Relaxed structures from a DFT study of Au on Si's site in SiC (P63mc)

They can include metastable forms and reference structures, such as a clean host or a free molecule. Learned potentials proposed many of the starting structures, and made any amorphous part.

A periodic cell (AuC80Si79, charge -2, net moment 1 μB), relaxed in HSE06:
160
Lattice="-6.1558 10.6622 0 7.6948 -2.6655 -10.0772 -12.3116 -5.3311 0" pbc="T T T"
Si -4.609 2.677 -10.05
Si -1.549 2.682 -10.048
Si -3.075 5.314 -10.045
C -6.158 -5.331 -8.195
C -3.075 -5.332 -8.195
C -7.695 -2.667 -8.192
C -4.615 -2.662 -8.195
C -1.535 -2.663 -8.196
C 1.54 -2.664 -8.188
C 4.615 -2.668 -8.196
C -9.235 0 -8.188
C -6.164 -0.001 -8.196
C -3.074 0.007 -8.199
C 0.001 0.002 -8.188
C 3.072 0.002 -8.199
C -10.776 2.666 -8.19
C -7.701 2.657 -8.196
C 1.543 2.664 -8.184
C -6.148 5.332 -8.199
C 0 5.332 -8.186
C -4.643 2.651 -8.149
C -1.514 2.655 -8.147
C -3.076 5.358 -8.147
Si -4.617 -6.218 -7.553
Si -6.155 -3.554 -7.557
Si -3.073 -3.553 -7.562
Si 0.002 -3.557 -7.561
Si -7.695 -0.89 -7.557
Si -4.616 -0.876 -7.572
Si -1.541 -0.885 -7.561
Si 1.535 -0.889 -7.559
Si 4.607 -0.894 -7.571
Si -9.237 1.779 -7.556
Si -3.078 1.783 -7.553
Si 3.08 1.775 -7.557
Si -7.682 4.436 -7.572
Si -4.613 4.439 -7.552
Si 1.537 4.442 -7.556
Si -0.003 7.11 -7.557
Si -6.165 1.772 -7.542
Si 0.007 1.774 -7.539
Si -1.54 4.442 -7.549
Si -3.078 7.115 -7.54
C -7.718 -6.23 -5.705
C -9.232 -3.556 -5.663
C -6.158 -3.554 -5.674
C -3.07 -3.551 -5.681
C -10.771 -0.888 -5.66
C -7.696 -0.891 -5.663
C -4.616 -0.871 -5.697
C -1.541 -0.887 -5.665
C 1.531 -0.89 -5.665
C -12.313 1.781 -5.661
C -9.236 1.779 -5.662
C -6.164 1.769 -5.652
C -3.074 1.779 -5.656
C -10.773 4.445 -5.67
C -7.673 4.431 -5.703
C -4.612 4.441 -5.657
C -1.533 4.446 -5.652
C -6.155 7.106 -5.666
C 0.009 1.773 -5.646
C -3.082 7.113 -5.65
Si -4.611 -2.661 -5.058
Si -6.175 -5.338 -5.033
Si -10.766 -2.667 -5.032
Si -7.687 -2.671 -5.035
Si -1.542 -2.669 -5.038
Si -12.309 0.007 -5.035
Si -9.231 0.003 -5.037
Si -6.153 -0.005 -5.036
Si -3.082 0 -5.038
Si -0.004 -0.003 -5.033
Si 3.075 -0.006 -5.037
Si -13.856 2.674 -5.034
Si -10.774 2.68 -5.034
Si -7.694 2.671 -5.037
Si -4.619 2.662 -5.039
Si -1.535 2.667 -5.036
Si -9.216 5.33 -5.046
Si -6.154 5.326 -5.037
Si -3.076 5.332 -5.035
Si -4.621 7.997 -5.034
C -9.01 5.248 -3.251
C -4.598 -2.457 -3.249
C -12.549 5.218 -3.246
C -7.683 8 -3.153
C -9.288 -5.328 -3.149
C -10.773 -2.661 -3.145
C -7.7 -2.67 -3.15
C -12.302 0.006 -3.147
C -9.233 0.003 -3.148
C -6.164 0.005 -3.148
C -3.064 0.023 -3.148
C -0.016 0.002 -3.146
C -13.871 2.633 -3.147
C -10.774 2.68 -3.149
C -7.684 2.651 -3.149
C -4.614 2.661 -3.148
C -1.53 2.675 -3.146
C -6.108 5.335 -3.147
C -3.066 5.32 -3.147
C -4.62 7.996 -3.147
Si -7.716 -4.465 -2.528
Si -10.794 -4.444 -2.521
Si -12.306 -1.768 -2.519
Si -9.227 -1.777 -2.521
Si -6.148 -1.786 -2.522
Si -3.071 -1.774 -2.523
Si -13.852 0.88 -2.521
Si -10.767 0.907 -2.522
Si -7.689 0.891 -2.522
Si -4.617 0.882 -2.523
Si -1.542 0.899 -2.52
Si -15.394 3.556 -2.526
Si -12.34 3.567 -2.529
Si -9.218 3.577 -2.529
Si -6.153 3.559 -2.525
Si -3.078 3.55 -2.521
Au -10.782 6.189 -2.525
Si -7.673 6.213 -2.526
Si -4.598 6.217 -2.521
Si -6.16 8.884 -2.52
C -10.779 -4.442 -0.624
C -12.31 -1.773 -0.626
C -9.231 -1.775 -0.626
C -6.148 -1.78 -0.625
C -13.85 0.887 -0.624
C -10.77 0.896 -0.626
C -7.692 0.892 -0.625
C -4.617 0.888 -0.626
C -1.541 0.891 -0.624
C -15.394 3.553 -0.629
C -12.318 3.56 -0.624
C -9.229 3.567 -0.626
C -6.155 3.557 -0.627
C -3.078 3.553 -0.625
C -13.858 6.215 -0.624
C -7.689 6.219 -0.621
C -4.612 6.22 -0.622
C -9.235 8.883 -0.625
C -6.157 8.886 -0.622
C -10.775 6.222 -0.36
Si -10.77 -2.665 -0.003
Si -7.683 -2.673 -0.012
Si -12.308 0.006 -0.003
Si -9.231 0.004 -0.006
Si -6.154 -0.007 -0.004
Si -3.08 -0.009 -0.006
Si -0.003 0 -0.001
Si -13.849 2.673 -0.008
Si -10.772 2.685 -0.014
Si -7.7 2.674 -0.005
Si -4.622 2.665 -0.007
Si -1.538 2.667 -0.001
Si -15.388 5.33 -0.006
Si -6.159 5.334 -0.001
Si -3.076 5.332 -0.001
Si -7.702 7.991 -0.005
Si -4.617 7.998 -0.002

A periodic cell (AuC80Si79, charge -3), relaxed in HSE06:
160
Lattice="-6.1558 10.6622 0 7.6948 -2.6655 -10.0772 -12.3116 -5.3311 0" pbc="T T T"
Si -4.599 2.676 -10.062
Si -1.556 2.677 -10.06
Si -3.077 5.31 -10.06
C -6.157 -5.33 -8.194
C -3.074 -5.332 -8.196
C -7.694 -2.667 -8.192
C -4.615 -2.661 -8.195
C -1.537 -2.664 -8.194
C 1.54 -2.662 -8.187
C 4.615 -2.666 -8.197
C -9.235 -0.001 -8.19
C -6.165 0 -8.199
C -3.073 0.007 -8.202
C 0.003 0.001 -8.186
C 3.072 0.002 -8.2
C -10.775 2.665 -8.193
C -7.7 2.658 -8.199
C -4.643 2.65 -8.154
C 1.544 2.664 -8.185
C -6.148 5.332 -8.202
C 0 5.331 -8.189
C -3.076 5.359 -8.151
C -1.512 2.654 -8.149
Si -4.615 -6.218 -7.551
Si -3.076 -3.553 -7.552
Si 0.001 -3.558 -7.56
Si -7.693 -0.89 -7.557
Si -4.616 -0.872 -7.57
Si -1.542 -0.885 -7.56
Si 1.536 -0.889 -7.558
Si 4.608 -0.893 -7.568
Si -9.235 1.78 -7.557
Si -3.078 1.784 -7.556
Si 3.081 1.775 -7.557
Si -7.681 4.436 -7.571
Si -4.612 4.439 -7.556
Si -1.542 4.441 -7.554
Si 1.536 4.442 -7.558
Si -0.004 7.109 -7.558
Si -6.152 -3.552 -7.55
Si -6.164 1.772 -7.542
Si 0.006 1.774 -7.54
Si -3.078 7.114 -7.541
C -7.716 -6.229 -5.704
C -9.231 -3.556 -5.663
C -6.157 -3.552 -5.672
C -3.074 -3.552 -5.674
C -10.771 -0.889 -5.661
C -7.695 -0.891 -5.664
C -4.617 -0.865 -5.705
C -1.542 -0.887 -5.665
C 1.532 -0.889 -5.663
C -12.313 1.78 -5.663
C -9.236 1.778 -5.664
C -6.165 1.771 -5.654
C -3.073 1.781 -5.658
C -10.772 4.441 -5.672
C -7.675 4.431 -5.705
C -4.613 4.442 -5.659
C -1.533 4.446 -5.655
C -6.156 7.107 -5.665
C 0.01 1.773 -5.646
C -3.081 7.114 -5.65
Si -6.165 -5.335 -5.023
Si -10.765 -2.668 -5.032
Si -7.683 -2.672 -5.031
Si -4.614 -2.653 -5.024
Si -1.549 -2.671 -5.034
Si -12.309 0.006 -5.036
Si -9.229 0.003 -5.036
Si -6.15 -0.004 -5.03
Si -3.086 0.001 -5.034
Si -0.005 -0.005 -5.032
Si 3.08 -0.006 -5.035
Si -13.854 2.675 -5.03
Si -10.773 2.679 -5.032
Si -7.695 2.673 -5.03
Si -4.621 2.663 -5.04
Si -1.536 2.668 -5.036
Si -9.222 5.328 -5.024
Si -6.159 5.325 -5.035
Si -3.078 5.332 -5.037
Si -4.622 7.996 -5.034
C -7.697 -2.666 -3.151
C -4.612 -2.407 -3.247
C -10.772 2.666 -3.151
C -12.545 5.197 -3.248
C -9.006 5.208 -3.247
C -7.692 7.999 -3.153
C -9.281 -5.327 -3.148
C -10.772 -2.663 -3.145
C -12.303 0.003 -3.148
C -9.234 -0.001 -3.148
C -6.176 0.018 -3.144
C -3.056 0.037 -3.147
C -0.015 0.001 -3.145
C -13.868 2.625 -3.145
C -7.688 2.64 -3.144
C -4.616 2.663 -3.149
C -1.528 2.68 -3.147
C -6.112 5.336 -3.147
C -3.068 5.318 -3.147
C -4.62 7.996 -3.147
Si -7.689 -4.462 -2.533
Si -10.789 -4.447 -2.523
Si -12.304 -1.768 -2.52
Si -9.221 -1.781 -2.523
Si -6.129 -1.781 -2.533
Si -3.097 -1.775 -2.534
Si -13.853 0.878 -2.523
Si -10.766 0.904 -2.524
Si -7.688 0.893 -2.524
Si -4.621 0.88 -2.529
Si -1.542 0.903 -2.522
Si -3.08 3.549 -2.524
Si -15.388 3.556 -2.529
Si -12.324 3.571 -2.531
Si -9.223 3.581 -2.533
Si -6.162 3.557 -2.529
Au -10.779 6.215 -2.535
Si -7.701 6.202 -2.533
Si -4.603 6.215 -2.524
Si -6.168 8.879 -2.523
C -10.778 -4.443 -0.625
C -12.309 -1.774 -0.626
C -9.23 -1.777 -0.627
C -6.149 -1.775 -0.626
C -13.85 0.885 -0.625
C -10.77 0.893 -0.627
C -7.693 0.89 -0.622
C -4.618 0.889 -0.627
C -1.539 0.893 -0.624
C -15.393 3.552 -0.631
C -12.317 3.555 -0.626
C -9.228 3.56 -0.626
C -6.157 3.556 -0.628
C -3.079 3.553 -0.626
C -13.853 6.214 -0.627
C -7.692 6.217 -0.624
C -4.613 6.219 -0.623
C -9.236 8.887 -0.627
C -6.158 8.884 -0.624
C -10.772 6.219 -0.358
Si -13.849 -2.665 -0.001
Si -10.768 -2.665 -0.003
Si -7.677 -2.673 -0.017
Si -12.307 0.005 -0.002
Si -9.231 0.002 -0.006
Si -6.155 -0.01 -0.006
Si -3.081 -0.011 -0.009
Si -0.003 -0.001 -0.003
Si -13.847 2.672 -0.01
Si -10.769 2.685 -0.017
Si -7.703 2.672 -0.006
Si -4.623 2.664 -0.009
Si -15.383 5.331 -0.01
Si -6.164 5.334 -0.005
Si -3.077 5.331 -0.002
Si -7.708 7.989 -0.012
Si -4.617 7.998 -0.005
